Relaxed crystal structures

Gd3In5O12 (R-3), relaxed in r2SCAN:
{"group": "R-3", "cell": {"a": 14.618, "c": 9.134}, "sites": [["Gd", "18f", 0.1067, 0.1839, 0.148], ["In", "18f", 0.7737, 0.0097, 0.478], ["In", "3b", 0, 0, 0.5], ["In", "9d", 0.5, 0, 0.5], ["O", "18f", 0.9188, 0.0724, 0.6114], ["O", "18f", 0.8316, 0.9295, 0.8904], ["O", "18f", 0.8438, 0.6477, 0.9282], ["O", "18f", 0.7201, -0.0006, 0.2452]]}

Gd3Al5O12 (P-3m1), relaxed in r2SCAN:
{"group": "P-3m1", "cell": {"a": 3.368, "c": 23.143}, "sites": [["Gd", "2c", 0, 0, 0.2428], ["Gd", "1b", 0, 0, 0.5], ["Al", "1a", 0, 0, 0], ["Al", "2d", "1/3", "2/3", 0.1141], ["Al", "2d", "2/3", "1/3", 0.3714], ["O", "2d", "1/3", "2/3", 0.0352], ["O", "2c", 0, 0, 0.1143], ["O", "2d", "1/3", "2/3", 0.1932], ["O", "2d", "2/3", "1/3", 0.2924], ["O", "2c", 0, 0, 0.3714], ["O", "2d", "2/3", "1/3", 0.4504]]}

Gd3Al5O12 (P-3m1), relaxed in HSE06:
{"group": "P-3m1", "cell": {"a": 3.373, "c": 23.036}, "sites": [["Gd", "2c", 0, 0, 0.2426], ["Gd", "1b", 0, 0, 0.5], ["Al", "1a", 0, 0, 0], ["Al", "2d", "1/3", "2/3", 0.1138], ["Al", "2d", "2/3", "1/3", 0.3713], ["O", "2d", "1/3", "2/3", 0.0349], ["O", "2c", 0, 0, 0.1139], ["O", "2d", "1/3", "2/3", 0.1932], ["O", "2d", "2/3", "1/3", 0.292], ["O", "2c", 0, 0, 0.3713], ["O", "2d", "2/3", "1/3", 0.4506]]}

Tl5Gd3O12 (P-3m1), relaxed in r2SCAN:
{"group": "P-3m1", "cell": {"a": 3.766, "c": 24.995}, "sites": [["Gd", "2c", 0, 0, 0.2496], ["Gd", "1b", 0, 0, 0.5], ["Tl", "1a", 0, 0, 0], ["Tl", "2d", "1/3", "2/3", 0.1267], ["Tl", "2d", "2/3", "1/3", 0.3761], ["O", "2d", "1/3", "2/3", 0.0382], ["O", "2c", 0, 0, 0.135], ["O", "2d", "1/3", "2/3", 0.2142], ["O", "2d", "2/3", "1/3", 0.2888], ["O", "2c", 0, 0, 0.3808], ["O", "2d", "2/3", "1/3", 0.4633]]}

Gd3In5O12 (P31m), relaxed in r2SCAN:
{"group": "P31m", "cell": {"a": 6.302, "c": 24.588}, "sites": [["Gd", "1a", 0, 0, 0.26], ["Gd", "2b", "1/3", "2/3", 0.2404], ["Gd", "1a", 0, 0, 0.5125], ["Gd", "2b", "1/3", "2/3", 0.4936], ["Gd", "1a", 0, 0, 0.7655], ["Gd", "2b", "1/3", "2/3", 0.7465], ["In", "1a", 0, 0, 0.0087], ["In", "2b", "1/3", "2/3", 0.9959], ["In", "3c", 0.333, 0, 0.1222], ["In", "3c", 0.6662, 0, 0.375], ["In", "3c", 0.3335, 0, 0.628], ["In", "3c", 0.6663, 0, 0.881], ["O", "3c", 0.3691, 0, 0.0383], ["O", "3c", 0.3029, 0, 0.2076], ["O", "3c", 0.6371, 0, 0.2903], ["O", "3c", 0.6945, 0, 0.4606], ["O", "3c", 0.362, 0, 0.5433], ["O", "3c", 0.3053, 0, 0.7136], ["O", "3c", 0.6374, 0, 0.7962], ["O", "3c", 0.695, 0, 0.966], ["O", "1a", 0, 0, 0.1034], ["O", "2b", "1/3", "2/3", 0.1365], ["O", "1a", 0, 0, 0.3601], ["O", "2b", "1/3", "2/3", 0.3883], ["O", "1a", 0, 0, 0.613], ["O", "2b", "1/3", "2/3", 0.6412], ["O", "1a", 0, 0, 0.8655], ["O", "2b", "1/3", "2/3", 0.8944]]}

Tl5Gd3O12 (R-3), relaxed in r2SCAN:
{"group": "R-3", "cell": {"a": 15.035, "c": 9.359}, "sites": [["Gd", "18f", 0.1056, 0.1794, 0.1459], ["Tl", "18f", 0.7717, 0.009, 0.4787], ["Tl", "3b", 0, 0, 0.5], ["Tl", "9d", 0.5, 0, 0.5], ["O", "18f", 0.9181, 0.0728, 0.6157], ["O", "18f", 0.8378, 0.9335, 0.8932], ["O", "18f", 0.8475, 0.6555, 0.9238], ["O", "18f", 0.7253, 0.0011, 0.2393]]}

Gd3Lu5O12 (R-3), relaxed in r2SCAN:
{"group": "R-3", "cell": {"a": 14.841, "c": 9.167}, "sites": [["Gd", "18f", 0.1054, 0.1809, 0.1471], ["Lu", "18f", 0.773, 0.0109, 0.4773], ["Lu", "3b", 0, 0, 0.5], ["Lu", "9d", 0.5, 0, 0.5], ["O", "18f", 0.9171, 0.0724, 0.6106], ["O", "18f", 0.833, 0.9307, 0.8903], ["O", "18f", 0.848, 0.6534, 0.9248], ["O", "18f", 0.7246, 0.0002, 0.2431]]}
